Relaxed crystal structures

Cs2AgZn(SCN)5 (Pmn21), relaxed in r2SCAN+rVV10:
{"group": "Pmn2_1", "cell": {"a": 10.816, "b": 5.815, "c": 12.998}, "sites": [["Cs", "4b", 0.2322, 0.0189, 0], ["Ag", "2a", 0, 0.4986, 0.3209], ["Zn", "2a", 0, 0.9772, 0.7412], ["C", "2a", 0, 0.0295, 0.2197], ["C", "2a", 0, 0.3562, 0.9087], ["C", "2a", 0, 0.3469, 0.5759], ["C", "4b", 0.2092, 0.619, 0.7459], ["N", "2a", 0, 0.1632, 0.6142], ["N", "2a", 0, 0.1959, 0.8531], ["N", "2a", 0, 1.0075, 0.13], ["N", "4b", 0.1485, 0.7867, 0.747], ["S", "2a", 0, 0.0565, 0.3454], ["S", "2a", 0, 0.5614, 0.9916], ["S", "2a", 0, 0.5942, 0.5192], ["S", "4b", 0.2081, 0.6136, 0.2419]]}

C2H5N3S2 (P21), relaxed in r2SCAN+rVV10:
{"group": "P2_1", "cell": {"a": 4.18, "b": 10.268, "c": 12.103, "beta": 90.96}, "sites": [["C", "2a", 0.0577, 0, 0.1609], ["C", "2a", 0.1072, 0.9869, 0.652], ["C", "2a", 0.3973, 0.0211, 0.3336], ["C", "2a", 0.4441, 0.9554, 0.8235], ["H", "2a", 0.0907, 0.1511, 0.7421], ["H", "2a", 0.0524, 0.8454, 0.0592], ["H", "2a", 0.0529, 0.8255, 0.5557], ["H", "2a", 0.1638, 0.6465, 0.377], ["H", "2a", 0.1528, 0.4622, 0.4908], ["H", "2a", 0.1393, 0.1586, 0.2533], ["H", "2a", 0.2448, 0.6538, 0.8711], ["H", "2a", 0.2528, 0.5318, 0.969], ["H", "2a", 0.3151, 0.8345, 0.1761], ["H", "2a", 0.4017, 0.8368, 0.6888], ["N", "2a", 0.0006, 0.4207, 0.4345], ["N", "2a", -0.0076, 0.606, 0.3281], ["N", "2a", 0.1516, 0.8839, 0.1287], ["N", "2a", 0.1609, 0.566, 0.8962], ["N", "2a", 0.1826, 0.061, 0.2522], ["N", "2a", 0.328, 0.9254, 0.7183], ["S", "2a", 0.3727, 0.0983, 0.886], ["S", "2a", 0.3377, 0.3329, 0.1172], ["S", "2a", 0.4699, 0.3672, 0.656], ["S", "2a", 0.5052, 0.1438, 0.4222]]}

C2H5N3S2 (P21/c), relaxed in r2SCAN+rVV10:
{"group": "P2_1/c", "cell": {"a": 3.976, "b": 17.09, "c": 9.357, "beta": 117.77}, "sites": [["N", "4e", 0.3968, 0.093, 0.1145], ["H", "4e", 0.2161, 0.0603, 1.0167], ["C", "4e", 0.5395, 0.1595, 0.0783], ["C", "4e", 0.458, 0.0612, 0.2591], ["S", "4e", 0.78, 0.2322, 0.2058], ["N", "4e", 0.4654, 0.1617, 0.9241], ["H", "4e", 0.3947, 0.1127, 0.8546], ["H", "4e", 0.5512, 0.2085, 0.8828], ["N", "4e", 0.6762, 0.0969, 0.3956], ["H", "4e", 0.7905, 0.1501, 0.3934], ["H", "4e", 0.7088, 0.0722, 0.5005], ["S", "4e", 0.2487, 0.9735, 0.2514]]}

N3SO2F (Cc), relaxed in r2SCAN+rVV10:
{"group": "Cc", "cell": {"a": 6.868, "b": 13.221, "c": 4.907, "beta": 121.28}, "sites": [["N", "4a", 0, 0.0904, 0], ["N", "4a", 0.1607, 0.1296, 0.0546], ["N", "4a", 0.3321, 0.1823, 0.131], ["S", "4a", 0.4863, 0.145, 0.9789], ["O", "4a", 0.089, 0.2667, 0.4465], ["O", "4a", 0.3727, 0.0724, 0.7324], ["F", "4a", 0.1799, 0.4124, 0.7738]]}

N2S3O (P212121), relaxed in r2SCAN+rVV10:
{"group": "P2_12_12_1", "cell": {"a": 11.803, "b": 8.585, "c": 4.459}, "sites": [["N", "4a", 0.0367, 0.205, 0.988], ["N", "4a", 0.2471, 0.1369, 0.0078], ["S", "4a", 0.2705, 0.3226, -0.0524], ["S", "4a", 0.1233, 0.0669, 0.9778], ["S", "4a", 0.0846, 0.3811, 1.0278], ["O", "4a", 0.2878, 0.3463, 0.6226]]}

N3SO2F (P212121), relaxed in r2SCAN+rVV10:
{"group": "P2_12_12_1", "cell": {"a": 6.61, "b": 12.598, "c": 4.818}, "sites": [["N", "4a", 0.8655, 0.0447, 0.4683], ["N", "4a", -0.0129, 0.1046, 0.4281], ["N", "4a", 0.1099, 0.179, 0.4046], ["S", "4a", 0.2769, 0.1655, 0.1526], ["O", "4a", 0.2258, 0.0838, -0.0381], ["O", "4a", 0.3298, 0.2699, 0.0704], ["F", "4a", 0.4599, 0.123, 0.3244]]}
